Relaxed point defects in HgSO4 (Pmn21)

Each is one defect in a periodic cell, named by the atoms that it adds and removes. Nearby atoms may have rearranged, and its site needn't be the most stable one. Unless it was free, the lattice is the bulk crystal's, which may come from another functional.

One O vacancy (Hg8O31S8, charge +2), loosely relaxed in r2SCAN:
47
Lattice="-6.6273 4.7966 -4.8489 -6.6273 4.7966 4.8489 6.6273 4.7966 -4.8489" pbc="T T T"
O -2.087 10.43 -8.069
O -3.416 10.769 -6.036
O -3.389 6.336 -5.875
O -1.125 8.594 -5.623
O -5.549 8.735 -5.573
O 1.217 8.676 -5.589
O -5.328 13.11 -5.544
O 0.112 6.498 -5.349
S 0.052 7.955 -4.998
Hg -3.336 8.709 -5.002
S -6.65 8.095 -4.818
O 0.034 8.028 -3.53
O 2.197 5.664 -3.407
O -6.563 8.394 -3.352
O -6.57 12.876 -3.434
O -0.142 3.324 -3.28
O -4.18 10.697 -3.345
O -8.893 10.559 -3.135
O -4.486 5.908 -2.955
O -2.135 5.878 -2.895
O 3.097 3.037 -2.834
O -3.282 8.034 -2.807
O -3.242 3.215 -2.573
S 3.333 6.281 -2.609
S -3.125 11.366 -2.626
Hg 0.141 5.648 -2.459
Hg -6.616 10.437 -2.514
Hg -6.654 5.605 -2.439
S -3.297 6.627 -2.37
O -2.794 10.795 -1.336
O -3.381 6.609 -0.896
O -1.024 8.677 -0.709
O -1.258 3.826 -0.572
O -8.259 8.193 -0.383
O -0.17 6.43 -0.297
O -6.543 6.504 -0.212
O 0.058 1.825 -0.071
S 0.049 7.857 -0.037
Hg -3.24 8.83 0
Hg -3.362 4.092 0.053
Hg -10.17 9.247 0.241
S -7.407 7.415 0.488
O -8.382 6.253 1.302
O -4.603 5.644 1.797
O -3.276 2.931 2.07
S -3.433 6.402 2.334
Hg -6.531 5.347 2.782

One O vacancy (Hg8O31S8, charge +1, atomic moments summing to 0.7 μB), loosely relaxed in r2SCAN:
47
Lattice="-6.6273 4.7966 -4.8489 -6.6273 4.7966 4.8489 6.6273 4.7966 -4.8489" pbc="T T T"
O -2.146 10.554 -8.087
O -3.333 10.859 -5.971
O -3.349 6.369 -5.81
O 1.249 8.602 -5.584
O -1.106 8.68 -5.619
O -5.477 13.071 -5.567
O -5.495 8.774 -5.503
O 0.012 6.527 -5.255
S 0.046 7.997 -4.975
Hg -3.29 8.71 -4.96
O -6.475 6.611 -4.947
S -6.605 8.079 -4.813
O 0.004 8.139 -3.507
O -6.56 12.828 -3.37
O -0.049 3.295 -3.29
O 2.115 5.797 -3.259
O -6.566 8.336 -3.334
O -4.11 10.652 -3.326
O -2.124 5.811 -3.052
O -4.483 5.755 -3.045
O -8.851 10.546 -3.033
O 3.212 3.074 -2.804
O -3.205 3.248 -2.758
O -3.34 7.894 -2.744
S -3.038 11.404 -2.707
S 3.319 6.368 -2.55
Hg -6.683 5.549 -2.509
Hg 0.054 5.663 -2.394
S -3.306 6.45 -2.425
Hg -6.561 10.36 -2.404
O -2.592 10.903 -1.432
O -3.325 6.301 -0.963
O -1.209 3.781 -0.583
O -1.18 8.641 -0.549
O -8.081 8.314 -0.428
O -6.424 6.565 -0.306
O -0.281 6.392 -0.215
Hg -3.875 8.86 -0.203
S -0.087 7.833 0.025
Hg -10.183 9.114 -0.013
Hg -3.319 4.179 0.155
S -7.301 7.444 0.428
O -8.344 6.313 1.133
O -4.582 5.721 1.869
O -3.299 3.039 2.151
S -3.388 6.458 2.384
Hg -6.616 5.293 2.817

One interstitial O atom (Hg8O33S8, charge -2), loosely relaxed in r2SCAN:
49
Lattice="-6.6273 4.7966 -4.8489 -6.6273 4.7966 4.8489 6.6273 4.7966 -4.8489" pbc="T T T"
O 0.114 8.416 -8.124
O -2.111 10.415 -7.955
S -3.27 11.062 -7.292
O -3.121 6.025 -5.865
O 3.139 5.958 -5.934
O -3.288 10.767 -5.841
O -1.152 8.559 -5.376
O 0.177 6.548 -5.12
Hg -3.569 8.524 -4.982
O -6.444 11.512 -4.935
S 0.068 7.995 -4.816
O -5.539 6.967 -4.705
S -6.503 12.946 -4.715
O -7.024 8.3 -3.532
O 0.15 8.158 -3.343
O -4.491 10.364 -3.254
O -8.657 10.745 -3.18
O 2.173 5.649 -3.115
O -1.927 6.076 -3.123
O -2.125 10.292 -3.084
O -3.285 2.811 -2.769
Hg -6.402 6.026 -2.82
O -3.528 7.841 -2.822
O -4.14 5.462 -2.712
O 3.141 2.979 -2.591
S -3.314 10.937 -2.538
S -3.144 6.497 -2.381
Hg -6.575 10.349 -2.403
S -9.87 11.109 -2.447
Hg 0.036 5.691 -2.304
O -0.954 2.177 -0.899
O 0.895 4.139 -0.919
O -2.96 6.566 -0.923
O -5.42 8.582 -0.724
O -7.753 8.716 -0.652
O -5.411 3.923 -0.6
O -1.308 4.394 -0.613
O -6.694 6.522 -0.57
O -1.034 8.77 -0.553
O -11.958 8.818 -0.53
Hg -3.288 3.929 -0.263
S -0.136 3.253 -0.182
S -6.596 7.918 -0.117
Hg -9.838 8.582 0.015
Hg -3.25 8.764 0.132
O -6.574 7.958 1.337
O -4.365 5.571 1.768
O -3.267 2.917 2.234
Hg -6.469 5.618 2.617

One interstitial O atom (Hg8O33S8, charge -1, atomic moments summing to 0.9 μB), loosely relaxed in r2SCAN:
49
Lattice="-6.6273 4.7966 -4.8489 -6.6273 4.7966 4.8489 6.6273 4.7966 -4.8489" pbc="T T T"
O 0.119 8.334 -8.193
O -2.155 10.495 -8.017
O 3.189 5.945 -5.918
O -3.29 10.903 -5.888
O -3.244 6.21 -5.836
O -5.539 8.654 -5.558
O -1.041 8.671 -5.541
O 0.185 6.602 -5.199
Hg -3.292 8.724 -4.986
S 0.12 8.037 -4.888
S -6.504 12.905 -4.795
O -5.901 6.561 -4.528
O 0.09 8.186 -3.422
O -6.907 8.26 -3.41
O -4.483 10.443 -3.249
O 2.124 5.673 -3.118
O -1.919 5.987 -3.118
O -2.139 10.28 -3.108
O -8.73 10.623 -3.111
O -3.546 7.766 -2.943
O -4.171 5.406 -2.805
O -3.196 2.836 -2.705
O 3.262 3.057 -2.691
S 3.315 6.336 -2.506
S -3.169 6.432 -2.455
Hg -6.589 10.411 -2.454
S -3.302 10.97 -2.518
Hg -6.496 5.786 -2.446
S -9.912 11.188 -2.442
Hg 0.082 5.544 -2.235
O -0.897 2.254 -0.966
O -3.032 6.523 -0.987
O -5.47 8.6 -0.761
O -5.322 3.955 -0.612
O -11.942 8.724 -0.613
O -7.805 8.749 -0.646
O -1.023 8.763 -0.62
O -1.176 4.308 -0.536
O -6.743 6.567 -0.362
Hg -3.211 3.977 -0.152
O 0.122 6.662 -0.161
S -6.634 8.017 -0.068
S -0.031 3.123 -0.016
Hg -3.268 8.74 0.05
Hg -9.866 8.731 0.096
O -6.572 8.155 1.382
O -4.438 5.706 1.77
O -3.345 2.983 2.118
Hg -6.541 5.534 2.498

One interstitial Hg atom (Hg9O32S8, charge +2), loosely relaxed in r2SCAN:
49
Lattice="-6.6273 4.7966 -4.8489 -6.6273 4.7966 4.8489 6.6273 4.7966 -4.8489" pbc="T T T"
O -0.089 8.352 -8.334
O -2.161 10.577 -8.04
O 3.325 6.256 -5.861
O -3.579 6.487 -5.87
O -3.43 10.841 -5.947
O 1.215 8.682 -5.671
O -1.158 8.709 -5.586
O -5.488 8.691 -5.42
O 0.042 6.606 -5.314
S 0.049 8.085 -4.988
Hg -1.902 5.473 -4.845
Hg -3.276 8.788 -4.753
O 0.084 8.21 -3.536
O -6.689 8.157 -3.355
O 2.113 5.662 -3.258
O -4.365 10.679 -3.209
O -4.333 5.627 -3.026
O -2.056 10.375 -3.028
O 3.448 3.062 -2.916
O -2.979 3.026 -2.779
O -8.761 10.445 -2.818
O -1.997 6.03 -2.729
S 3.268 6.329 -2.56
O -3.566 7.888 -2.613
Hg -6.492 10.434 -2.649
Hg -6.613 5.682 -2.481
S -3.163 11.172 -2.457
S -3.377 6.464 -2.276
Hg 0.22 5.502 -2.161
O -3.457 6.294 -0.827
O 0.96 8.637 -0.842
O -1.372 8.655 -0.729
O -5.706 8.773 -0.736
O -1.204 3.876 -0.62
O -8.017 8.246 -0.601
O -0.019 1.761 -0.265
O -6.438 6.471 -0.325
O -0.189 6.583 -0.183
S -0.221 8.063 -0.067
Hg -3.549 8.857 -0.091
S -0.044 3.2 0.023
S -6.662 7.885 -0.029
Hg -3.337 4.013 0.074
Hg -10.483 8.114 0.097
O -6.616 8.105 1.423
O -4.456 5.783 1.676
O -3.457 2.994 2.152
S -3.329 6.471 2.336
Hg -6.542 5.617 2.44

One interstitial Hg atom (Hg9O32S8, charge +1, atomic moments summing to 0.8 μB), loosely relaxed in r2SCAN:
49
Lattice="-6.6273 4.7966 -4.8489 -6.6273 4.7966 4.8489 6.6273 4.7966 -4.8489" pbc="T T T"
O -0.093 8.354 -8.354
O -2.19 10.572 -7.988
O -3.495 10.878 -5.923
O 3.3 6.198 -5.838
O -3.553 6.585 -5.832
O 1.243 8.613 -5.669
O -1.128 8.71 -5.612
O -5.495 8.704 -5.458
O 0.029 6.583 -5.295
S 0.054 8.067 -4.991
Hg -1.816 5.315 -4.922
Hg -3.267 8.827 -4.746
O 0.071 8.216 -3.543
O -6.676 8.211 -3.371
O 2.083 5.673 -3.236
O -4.388 10.725 -3.198
O -4.365 5.668 -2.989
O -2.084 10.434 -3.044
O 3.419 3.106 -2.907
O -2.008 6.042 -2.752
O -8.781 10.501 -2.815
Hg -6.512 10.485 -2.664
O -3.024 3.062 -2.644
O -3.542 7.907 -2.612
Hg -6.64 5.683 -2.483
S 3.231 6.346 -2.532
S -3.195 11.21 -2.426
S -3.362 6.48 -2.277
Hg 0.158 5.501 -2.212
O 0.902 8.614 -0.886
O -3.413 6.311 -0.823
O -7.913 7.945 -0.729
O -1.417 8.645 -0.717
O -5.681 8.726 -0.746
O -1.209 3.864 -0.636
O -6.194 6.36 -0.32
O -0.006 1.772 -0.237
O -0.225 6.573 -0.189
S -6.591 7.752 -0.078
S -0.242 8.055 -0.087
Hg -3.569 8.848 -0.079
S -0.035 3.22 0.014
Hg -3.332 4.059 0.092
Hg -10.41 8.339 0.079
O -6.616 8.005 1.375
O -4.47 5.804 1.752
O -3.472 3.005 2.13
S -3.348 6.525 2.385
Hg -6.583 5.615 2.455

O in place of one Hg atom (Hg7O33S8, charge -2), loosely relaxed in r2SCAN:
48
Lattice="-6.6273 4.7966 -4.8489 -6.6273 4.7966 4.8489 6.6273 4.7966 -4.8489" pbc="T T T"
O 3.307 6.078 -5.852
O -3.273 6.158 -5.872
O -3.327 10.978 -5.926
O -5.452 8.689 -5.645
O -1.242 8.64 -5.483
O 1.124 8.595 -5.521
O -0.09 6.54 -5.106
S -0.06 8.016 -4.879
Hg -3.369 8.717 -4.885
S -6.525 12.766 -4.838
O -6.553 8.386 -3.502
O -0.008 3.608 -3.375
O -0.033 8.198 -3.408
O -6.542 12.738 -3.396
O 4.391 5.52 -3.232
O -2.296 5.647 -3.202
O 2.092 5.83 -3.172
O -4.442 10.491 -3.142
O -2.103 10.49 -3.092
O -8.733 10.556 -3.139
O -4.651 5.828 -3.045
O 3.16 2.942 -2.773
O -7.586 5.897 -2.656
O -3.27 7.824 -2.73
O -3.282 2.977 -2.648
Hg -0.154 5.729 -2.483
S -3.437 6.359 -2.509
S 3.284 6.37 -2.523
S -3.285 11.107 -2.454
Hg -6.585 10.395 -2.328
O -3.283 6.184 -1.03
O -1.175 4.023 -0.704
O -7.795 8.561 -0.663
O -5.457 8.635 -0.664
O -1.075 8.631 -0.612
O -12.006 8.745 -0.569
O 0.189 6.564 -0.46
O -0.1 1.881 -0.339
S -0.01 3.323 -0.081
Hg -3.353 3.968 -0.1
Hg -3.269 8.622 -0.07
O -6.543 6.552 0.016
S -6.608 7.991 0.049
Hg -9.897 8.74 0.058
O -4.435 5.529 1.77
O -3.148 2.993 2.036
S -3.309 6.304 2.363
Hg -6.573 5.67 2.469

O in place of one Hg atom (Hg7O33S8, charge -1, atomic moments summing to 0.8 μB), loosely relaxed in r2SCAN:
48
Lattice="-6.6273 4.7966 -4.8489 -6.6273 4.7966 4.8489 6.6273 4.7966 -4.8489" pbc="T T T"
O -2.063 10.313 -7.955
O -3.267 6.21 -5.906
O -3.285 11.001 -5.879
O 3.312 6.04 -5.838
O -5.461 8.697 -5.612
O 1.126 8.621 -5.515
O -1.234 8.67 -5.47
O -0.088 6.552 -5.124
S -0.053 8.019 -4.875
Hg -3.372 8.672 -4.868
S -6.536 12.762 -4.862
O -6.608 8.324 -3.489
O -0.023 3.631 -3.363
O -0.022 8.179 -3.401
O -6.543 12.735 -3.416
O -2.312 5.668 -3.208
O 2.21 5.76 -3.165
O -8.731 10.544 -3.168
O -4.677 5.816 -3.068
O -4.441 10.472 -3.136
O -2.1 10.471 -3.084
O 3.187 2.961 -2.843
O -3.315 7.828 -2.728
O -3.282 2.958 -2.621
O -7.518 5.86 -2.565
Hg -0.147 5.715 -2.489
S -3.467 6.357 -2.525
S 3.293 6.403 -2.461
Hg -6.595 10.383 -2.351
S -3.283 11.084 -2.443
O -3.319 6.184 -1.048
O -1.188 4.029 -0.7
O -5.507 8.681 -0.668
O -7.841 8.567 -0.643
O -1.095 8.635 -0.612
O -12.019 8.749 -0.593
O 0.189 6.561 -0.489
O -0.125 1.877 -0.363
Hg -3.361 3.98 -0.157
Hg -3.307 8.576 -0.152
S -0.028 3.315 -0.083
O -6.552 6.581 0.014
S -6.64 8.02 0.058
Hg -9.938 8.816 0.118
O -4.434 5.541 1.755
O -3.087 2.985 2.032
S -3.3 6.323 2.324
Hg -6.57 5.654 2.438

O in place of one S atom (Hg8O33S7, charge +2, atomic moments summing to 1.7 μB), loosely relaxed in r2SCAN:
48
Lattice="-6.6273 4.7966 -4.8489 -6.6273 4.7966 4.8489 6.6273 4.7966 -4.8489" pbc="T T T"
O -2.087 10.371 -7.911
S -3.271 11.031 -7.288
O 3.322 6.209 -5.839
O -3.386 6.29 -5.798
O -3.346 10.774 -5.829
O -1.075 8.584 -5.668
O 1.254 8.63 -5.556
O -5.441 13.452 -5.607
O 0.098 6.532 -5.081
S 0.072 7.999 -4.919
Hg -3.097 8.772 -4.731
O -5.583 8.627 -4.535
O -0.007 3.53 -3.473
O -0.004 8.256 -3.476
O -6.16 8.499 -3.469
O -6.638 12.919 -3.536
O -2.216 5.702 -3.153
O 2.195 5.668 -3.156
O -4.567 5.708 -3.12
O -2.191 10.482 -3.102
O -4.528 10.625 -3.066
O -8.813 10.537 -3.031
O 3.181 3.032 -2.764
O -3.228 3.066 -2.717
O -3.384 7.809 -2.748
Hg -0.006 5.681 -2.55
S -3.371 6.34 -2.489
Hg -6.618 5.52 -2.37
Hg -6.69 10.765 -2.415
S -3.328 11.222 -2.442
O -3.351 6.184 -1.026
O -1.348 3.568 -0.79
O -5.463 8.705 -0.757
O -1.163 8.718 -0.767
O -7.812 8.736 -0.749
O -0.001 1.844 -0.621
O -0.046 6.554 -0.468
O -6.66 6.631 -0.28
O -1.091 2.397 -0.231
S -0.007 8.01 -0.167
S -6.64 8.107 -0.09
Hg -3.308 8.727 -0.068
Hg -9.948 8.742 -0.046
Hg -3.378 4.07 0.229
O -4.506 5.639 1.814
Hg -6.674 5.712 2.113
O -3.2 2.906 2.241
S -3.372 6.414 2.438

O in place of one S atom (Hg8O33S7, charge +4), loosely relaxed in r2SCAN:
48
Lattice="-6.6273 4.7966 -4.8489 -6.6273 4.7966 4.8489 6.6273 4.7966 -4.8489" pbc="T T T"
O -2.143 10.358 -7.887
S -3.33 10.986 -7.242
O 3.265 6.21 -5.848
O -3.36 6.332 -5.829
O -3.385 10.696 -5.783
O -1.126 8.726 -5.573
O 1.19 8.686 -5.561
O -0.015 6.583 -5.18
S 0.024 8.026 -4.922
Hg -3.16 8.673 -4.767
O -5.465 8.478 -4.485
O 0.006 8.217 -3.453
O -6.67 12.978 -3.516
O -6.054 8.474 -3.419
O -2.2 5.643 -3.09
O 2.144 5.578 -3.105
O -4.543 5.682 -3.075
O -2.209 10.435 -3.084
O -4.533 10.604 -3.105
O -8.765 10.423 -2.995
O 3.293 2.991 -2.87
O -3.215 3.047 -2.739
O -3.326 7.786 -2.733
Hg -0.023 5.675 -2.605
Hg -6.642 5.566 -2.458
Hg -6.647 10.719 -2.546
S -3.326 11.207 -2.453
S -3.352 6.315 -2.44
O -3.338 6.2 -0.979
O -5.483 8.743 -0.757
O -1.406 3.636 -0.717
O -12.059 8.804 -0.682
O -7.827 8.761 -0.7
O -1.136 8.856 -0.745
O 0.09 2.048 -0.647
O -0.026 6.659 -0.496
O -6.661 6.624 -0.37
O -1.014 2.485 -0.185
S -0.001 8.1 -0.163
S -6.644 8.085 -0.119
Hg -9.948 8.709 -0.075
Hg -3.309 8.726 -0.14
Hg -3.446 3.981 0.219
O -6.615 8.23 1.371
O -4.457 5.6 1.805
Hg -6.654 5.709 2.07
O -3.315 2.858 2.32
S -3.32 6.391 2.395

O in place of one S atom (Hg8O33S7, charge -2), loosely relaxed in r2SCAN:
48
Lattice="-6.6273 4.7966 -4.8489 -6.6273 4.7966 4.8489 6.6273 4.7966 -4.8489" pbc="T T T"
O -0.001 8.324 -8.193
O -2.364 10.498 -7.929
O -3.236 6.064 -5.926
O 3.254 6.063 -5.916
O -3.413 11.291 -5.876
O -5.195 8.592 -5.83
O -1.154 8.861 -5.5
O -5.464 13.515 -5.466
Hg -3.294 8.777 -5.183
O 0.005 6.758 -5.143
O -6.632 6.342 -4.842
S 0.005 8.192 -4.835
S -6.625 12.877 -4.809
O -6.639 7.711 -4.561
O 0 8.427 -3.394
O -6.661 7.877 -3.223
O -2.182 10.577 -3.176
O -4.294 5.723 -3.097
O -8.706 10.271 -3.132
O -4.541 10.257 -3.112
O -1.951 5.81 -3.037
O 1.92 5.866 -3.032
O -3.181 7.895 -2.926
O -3.657 2.877 -2.8
O 3.639 2.88 -2.811
Hg -6.639 5.601 -2.485
S -3.161 6.498 -2.514
S 3.149 6.513 -2.508
Hg -6.626 10.407 -2.456
S -3.416 11.039 -2.528
Hg -0.006 5.186 -1.987
O -1.429 3.759 -1.017
O -3.234 6.472 -1.034
O -7.787 8.722 -0.654
O -5.46 8.709 -0.688
O -5.461 4.066 -0.642
O -1.169 8.693 -0.62
O -6.634 6.579 -0.479
Hg -3.318 3.975 -0.329
O 0.019 6.628 -0.089
S -6.621 7.99 -0.102
Hg -9.915 8.794 0.093
Hg -3.348 8.787 0.084
O -6.596 8.012 1.362
O -4.444 5.765 1.674
O -3.405 3.11 1.92
S -3.21 6.242 2.312
Hg -6.627 5.847 2.623

O in place of one S atom (Hg8O33S7, charge +3, atomic moments summing to 0.7 μB), loosely relaxed in r2SCAN:
48
Lattice="-6.6273 4.7966 -4.8489 -6.6273 4.7966 4.8489 6.6273 4.7966 -4.8489" pbc="T T T"
O -2.135 10.383 -7.878
S -3.311 11.02 -7.218
O 3.298 6.192 -5.853
O -3.39 6.356 -5.79
O -3.376 10.73 -5.776
O -1.067 8.619 -5.658
O 1.261 8.606 -5.577
O 0.058 6.525 -5.119
S 0.078 7.99 -4.937
Hg -3.08 8.708 -4.701
O -5.543 8.444 -4.428
O -6.65 12.978 -3.577
O 0.021 8.238 -3.48
O -6.167 8.392 -3.387
O 2.155 5.632 -3.102
O -2.184 5.651 -3.077
O -2.212 10.446 -3.116
O -4.549 10.6 -3.09
O -4.517 5.669 -3.046
O -8.801 10.511 -2.988
O 3.243 3.049 -2.803
O -3.234 3.038 -2.736
O -3.333 7.776 -2.672
Hg -0.009 5.678 -2.615
Hg -6.676 10.779 -2.5
S -3.345 11.198 -2.457
Hg -6.623 5.486 -2.391
S -3.337 6.317 -2.4
O -3.313 6.152 -0.947
O -1.396 3.628 -0.789
O -5.467 8.732 -0.788
O -12.05 8.77 -0.766
O -7.828 8.755 -0.776
O -1.148 8.82 -0.804
O 0.019 1.952 -0.709
O -0.024 6.65 -0.532
O -6.666 6.641 -0.372
O -1.096 2.436 -0.296
S -6.647 8.123 -0.162
S 0.006 8.105 -0.229
Hg -3.302 8.747 -0.07
Hg -9.947 8.765 -0.017
Hg -3.41 4.03 0.3
O -6.643 8.276 1.328
O -4.493 5.67 1.818
Hg -6.673 5.699 2.057
O -3.273 2.893 2.323
S -3.357 6.441 2.442

O in place of one S atom (Hg8O33S7, charge +1, atomic moments summing to 0.8 μB), loosely relaxed in r2SCAN:
48
Lattice="-6.6273 4.7966 -4.8489 -6.6273 4.7966 4.8489 6.6273 4.7966 -4.8489" pbc="T T T"
O -2.129 10.368 -7.888
S -3.307 11.041 -7.267
O 3.222 6.237 -5.87
O -3.323 6.222 -5.84
O -3.365 10.797 -5.809
O -1.066 8.62 -5.655
O -5.462 13.45 -5.625
O 1.256 8.66 -5.501
O 0.083 6.565 -5.049
S 0.072 8.031 -4.882
Hg -3.071 8.783 -4.719
O -5.517 8.595 -4.597
O -0.017 3.521 -3.486
O -6.14 8.501 -3.549
O -6.646 12.953 -3.538
O -0.038 8.293 -3.442
O -4.571 5.736 -3.112
O -2.225 5.72 -3.15
O 2.156 5.652 -3.116
O -8.745 10.521 -3.077
O -2.233 10.527 -3.113
O -4.575 10.605 -3.115
O 3.24 3.002 -2.762
O -3.344 3.077 -2.768
O -3.381 7.827 -2.735
Hg -0.041 5.634 -2.497
S -3.376 6.362 -2.476
S -3.389 11.231 -2.474
Hg -6.635 5.541 -2.396
Hg -6.669 10.728 -2.394
O -3.353 6.202 -1.02
O -1.339 3.495 -0.824
O -7.802 8.712 -0.775
O -5.456 8.694 -0.758
O -1.187 8.721 -0.765
O 0.093 1.807 -0.549
O -0.068 6.567 -0.45
O -6.649 6.618 -0.286
S -0.024 8.026 -0.164
O -0.994 2.387 -0.093
S -6.636 8.09 -0.101
Hg -9.951 8.76 -0.047
Hg -3.315 8.777 -0.042
Hg -3.281 4.01 0.126
O -4.447 5.623 1.754
O -3.249 2.905 2.238
Hg -6.661 5.734 2.205
S -3.324 6.366 2.392

O in place of one S atom (Hg8O33S7, charge -1, atomic moments summing to 0.9 μB), loosely relaxed in r2SCAN:
48
Lattice="-6.6273 4.7966 -4.8489 -6.6273 4.7966 4.8489 6.6273 4.7966 -4.8489" pbc="T T T"
O -0.001 8.339 -8.208
O -3.248 6.096 -5.9
O 3.26 6.105 -5.893
O -3.443 11.257 -5.873
O -1.176 8.844 -5.523
O -5.464 13.53 -5.482
O -0.004 6.759 -5.115
Hg -3.339 8.818 -5.062
S -0.006 8.205 -4.855
S -6.628 12.894 -4.832
O -6.657 7.702 -4.585
O 0 8.455 -3.415
O -6.667 7.876 -3.25
O -2.204 10.59 -3.175
O -4.168 5.71 -3.125
O 4.173 5.7 -3.116
O -8.685 10.305 -3.103
O -4.555 10.299 -3.093
O -1.812 5.828 -2.972
O 1.817 5.866 -2.98
O -3.09 7.883 -2.909
O -3.634 2.919 -2.768
O 3.629 2.917 -2.773
Hg -6.624 5.598 -2.525
S -3.069 6.481 -2.496
S 3.081 6.492 -2.5
S -3.419 11.076 -2.503
Hg -6.621 10.521 -2.367
Hg -0.003 5.057 -1.903
O -1.494 3.65 -1.16
O 1.437 3.701 -1.101
O -3.181 6.439 -1.021
O -5.468 4.049 -0.681
O -7.787 8.705 -0.673
O -5.456 8.695 -0.697
O -1.173 8.717 -0.633
O -6.631 6.565 -0.526
Hg -3.309 4.03 -0.184
O 0.008 6.644 -0.115
S -6.62 7.972 -0.123
O -0.008 1.566 -0.043
Hg -9.905 8.782 0.078
Hg -3.354 8.786 0.083
O -6.603 7.971 1.342
O -4.41 5.779 1.668
O -3.498 3.099 1.937
S -3.199 6.277 2.34
Hg -6.619 5.78 2.544

Hg in place of one O atom (Hg9O31S8, charge +2), relaxed in r2SCAN:
48
Lattice="-6.6273 4.7966 -4.8489 -6.6273 4.7966 4.8489 6.6273 4.7966 -4.8489" pbc="T T T"
O -0.003 8.156 -8.215
O -2.074 10.481 -8.024
S -3.234 11.123 -7.311
O 3.313 6.15 -5.862
O -3.417 6.255 -5.881
O -3.163 10.827 -5.857
O 1.221 8.654 -5.477
O -5.424 13.435 -5.446
O -1.132 8.721 -5.326
O -0.032 6.557 -5.234
S 0.1 7.949 -4.832
Hg -3.464 8.602 -4.825
S -6.608 12.767 -4.826
O 0.01 3.675 -3.484
O -6.637 8.365 -3.526
O 0.157 8.041 -3.364
O -4.4 10.484 -3.165
O -4.442 5.686 -3.108
O 2.215 5.719 -3.1
O -8.836 10.503 -3.106
O -2.128 5.751 -3.048
O -2.044 10.436 -3.037
Hg -6.553 5.767 -2.912
O 3.287 3.05 -2.784
O -3.209 2.979 -2.746
O -3.342 7.838 -2.698
Hg -6.6 10.521 -2.549
S -3.261 11.13 -2.474
Hg 0.043 5.746 -2.366
S -3.297 6.39 -2.413
O -3.362 6.22 -0.963
O -1.24 3.941 -0.773
O 1.107 3.941 -0.837
O -5.483 8.611 -0.82
O -1.129 8.629 -0.651
O -7.83 8.96 -0.74
O -0.045 1.867 -0.305
Hg -7.329 6.044 -0.24
O 0.036 6.522 -0.236
S -0.054 3.349 -0.134
S -6.696 8.287 -0.075
Hg -3.315 8.805 0.001
Hg -3.287 3.979 0.1
Hg -9.937 8.877 0.08
O -4.557 5.75 1.698
O -3.201 2.989 2.229
S -3.367 6.4 2.343
Hg -6.532 5.437 2.666

S in place of one O atom (Hg8O31S9, charge +2), loosely relaxed in r2SCAN:
48
Lattice="-6.6273 4.7966 -4.8489 -6.6273 4.7966 4.8489 6.6273 4.7966 -4.8489" pbc="T T T"
O -2.211 10.571 -8.05
O -3.141 7.712 -7.214
O 3.463 6.496 -5.982
O -3.227 11.038 -5.868
O -3.344 5.89 -5.763
O -5.604 13.493 -5.593
O 1.278 8.552 -5.477
O -1.061 8.689 -5.456
O -5.265 8.724 -5.441
O -0.006 6.481 -5.304
S 0.098 7.905 -4.89
S -6.516 8.113 -4.924
Hg -3.168 8.77 -4.867
O -6.748 8.433 -3.503
O -6.767 12.951 -3.494
O 0.076 7.94 -3.419
O -4.39 10.971 -3.249
O -2.384 6.448 -3.082
O -2.138 10.271 -3.097
O -8.933 10.372 -3.135
O -2.67 3.071 -3.029
O 2.087 5.672 -3.018
O -4.564 5.463 -2.947
Hg -6.693 10.636 -2.665
S -3.125 11.314 -2.596
Hg -6.802 5.439 -2.45
Hg -0.149 5.644 -2.487
S 3.25 6.397 -2.473
O -4.298 7.828 -2.445
S -3.581 6.306 -2.291
S -9.998 11.026 -2.341
S -4.833 8.801 -1.26
O -0.969 3.932 -0.925
O -3.391 6.102 -0.88
O -7.716 8.544 -0.9
O -1.321 8.623 -0.737
O -6.451 6.499 -0.388
O -0.081 6.548 -0.372
O 0.115 1.857 -0.216
S -6.603 7.935 -0.217
S -0.127 8.001 -0.13
Hg -10.063 8.602 -0.094
Hg -3.094 3.829 0.001
Hg -3.26 8.638 0.535
O -6.367 8.369 1.147
O -4.634 5.883 1.842
O -3.445 3.04 2.093
Hg -6.714 5.525 2.504

S in place of one O atom (Hg8O31S9, charge -2), loosely relaxed in r2SCAN:
48
Lattice="-6.6273 4.7966 -4.8489 -6.6273 4.7966 4.8489 6.6273 4.7966 -4.8489" pbc="T T T"
O 0.062 8.177 -8.159
O -3.378 6.107 -5.895
O 3.134 6.405 -5.895
O -3.244 10.984 -5.939
O -5.428 8.858 -5.585
O -1.13 8.643 -5.496
O -5.61 13.417 -5.541
O 0.187 6.637 -5.139
S 0.073 8.072 -4.853
Hg -3.278 8.736 -4.919
S -6.731 12.801 -4.749
O -6.854 8.374 -3.655
O 0.253 3.74 -3.459
O 0.012 8.215 -3.378
O -1.931 5.723 -3.339
O 4.41 5.806 -3.293
O -4.255 5.353 -3.245
O -4.448 10.634 -3.238
O 2.081 5.824 -3.119
O -8.814 10.518 -3.15
O -3.378 7.598 -2.937
O -2.212 10.104 -2.794
S -3.171 6.159 -2.667
O 3.455 3.08 -2.598
S 3.313 6.422 -2.545
S -3.258 11.115 -2.5
Hg -6.627 10.435 -2.384
Hg -6.569 5.825 -2.318
Hg 0.022 5.883 -2.315
S -5.36 8.126 -1.264
O -3.079 6.003 -1.207
O -1.125 3.793 -1.035
O -5.415 4.035 -0.562
O -7.931 8.731 -0.528
O -1.29 8.663 -0.453
O 0.222 1.87 -0.391
S 0.017 3.319 -0.22
O -0.122 6.546 -0.159
Hg -10.123 8.631 -0.117
Hg -3.192 3.941 -0.049
S -6.86 7.972 0.149
Hg -3.527 8.856 0.091
O -7.191 6.567 0.314
O -4.525 5.94 1.651
O -9.495 7.65 1.884
O -3.34 3.101 2.125
S -3.319 6.413 2.368
Hg -6.638 5.555 2.506
